Relaxed crystal structures

SnS (R3), relaxed in r2SCAN+rVV10:
{"group": "R3", "cell": {"a": 16.55, "c": 10.193}, "sites": [["Sn", "3a", 0, 0, 0], ["Sn", "9b", 0.6667, 0.8285, 0.337], ["Sn", "9b", 0.9233, 0.8477, 0.3191], ["Sn", "9b", 0.7329, 0.4998, 0.0024], ["Sn", "9b", 0.0746, 0.6627, 0.6658], ["Sn", "9b", 0.5739, 0.6579, 0.6509], ["S", "3a", 0, 0, 0.5682], ["S", "9b", 0.6255, 0.8128, 0.8151], ["S", "9b", 0.7891, 0.8989, 0.1474], ["S", "9b", 0.4751, 0.7815, 0.5191], ["S", "9b", 0.0188, 0.7991, 0.4826], ["S", "9b", 0.6585, 0.5821, 0.7708]]}

SnS (P21/c), no spin, relaxed in r2SCAN+rVV10:
{"group": "P2_1/c", "cell": {"a": 5.862, "b": 11.502, "c": 5.901, "beta": 89.4}, "sites": [["Sn", "4e", 0.913, 0.1216, 0.1622], ["Sn", "4e", 0.4139, 0.1268, 0.624], ["S", "4e", 0.8658, 0.1535, 0.6054], ["S", "4e", 0.3676, 0.1526, 0.1712]]}

SnS (R3), relaxed in r2SCAN+rVV10:
{"group": "R3", "cell": {"a": 8.806, "c": 9.446}, "sites": [["Sn", "3a", 0, 0, 0], ["Sn", "9b", 0.1494, 0.3105, 0.3665], ["S", "3a", 0, 0, 0.4931], ["S", "9b", 0.27, 0.0712, 0.1594]]}

SnS (P-4), no spin, relaxed in r2SCAN+rVV10:
{"group": "P-4", "cell": {"a": 11.648, "c": 6.036}, "sites": [["Sn", "4h", 0.1212, 0.6152, 0.7327], ["Sn", "4h", 0.3696, 0.8645, 0.7346], ["Sn", "4h", 0.1148, 0.871, 0.2138], ["Sn", "4h", 0.3614, 0.6237, 0.2408], ["S", "4h", 0.3368, 0.8427, 0.1563], ["S", "4h", 0.3432, 0.588, 0.8206], ["S", "4h", 0.1483, 0.8381, 0.6461], ["S", "4h", 0.0881, 0.6498, 0.1593]]}

SnS (Cc), no spin, relaxed in r2SCAN+rVV10:
{"group": "Cc", "cell": {"a": 9.045, "b": 7.816, "c": 11.691, "beta": 83.43}, "sites": [["Sn", "4a", 0, 0.7129, 0], ["Sn", "4a", 0.2108, 0.0071, 0.231], ["Sn", "4a", 0.7426, -0.0259, 0.2499], ["Sn", "4a", 0.0046, 0.2488, 0.0035], ["S", "4a", -0.0352, 0.1882, 0.2275], ["S", "4a", 0.1705, -0.0206, 0.9592], ["S", "4a", 0.0569, 0.7283, 0.2218], ["S", "4a", 0.7661, 0.91, 0.0303]]}

Sn3S4 (P21), relaxed in r2SCAN+rVV10:
{"group": "P2_1", "cell": {"a": 7.84, "b": 7.086, "c": 7.402, "beta": 109.17}, "sites": [["Sn", "2a", 0.2624, 0.25, 0.3161], ["Sn", "2a", 0.7537, 0.2461, 0.4673], ["Sn", "2a", 0.7496, 0.1332, 0.9825], ["S", "2a", 0.4951, 0.3016, 0.6193], ["S", "2a", 0.3726, 0.2923, 0.053], ["S", "2a", 0.0535, 0.9995, 0.2953], ["S", "2a", 1.0661, 0.5262, 0.2496]]}

SnS (P213), no spin, relaxed in r2SCAN+rVV10:
{"group": "P2_13", "cell": {"a": 5.971}, "sites": [["Sn", "4a", 0.2513, 0.2513, 0.2513], ["S", "4a", 0.6728, 0.6728, 0.6728]]}

SnS (P21/c), no spin, relaxed in r2SCAN+rVV10:
{"group": "P2_1/c", "cell": {"a": 5.82, "b": 5.923, "c": 11.942, "beta": 105.26}, "sites": [["Sn", "4e", -0.0993, 0.6292, 0.1226], ["Sn", "4e", 0.4028, 0.0905, 0.1254], ["S", "4e", 0.9554, 0.0761, 0.1527], ["S", "4e", 0.4502, 0.6517, 0.1529]]}

SnS (P2/c), relaxed in r2SCAN+rVV10:
{"group": "P2/c", "cell": {"a": 11.761, "b": 5.921, "c": 11.597, "beta": 89.26}, "sites": [["Sn", "4g", 0.1391, -0.0063, 0.8505], ["Sn", "4g", 0.1252, 0.4948, 0.1066], ["Sn", "4g", 0.3703, 0.5719, 0.851], ["Sn", "4g", 0.3887, -0.0609, 0.096], ["S", "4g", 0.0923, 0.4175, 0.8812], ["S", "4g", 0.1652, 0.9279, 0.0718], ["S", "4g", 0.3556, 0.1256, 0.8197], ["S", "4g", 0.4073, 0.3884, 0.1262]]}
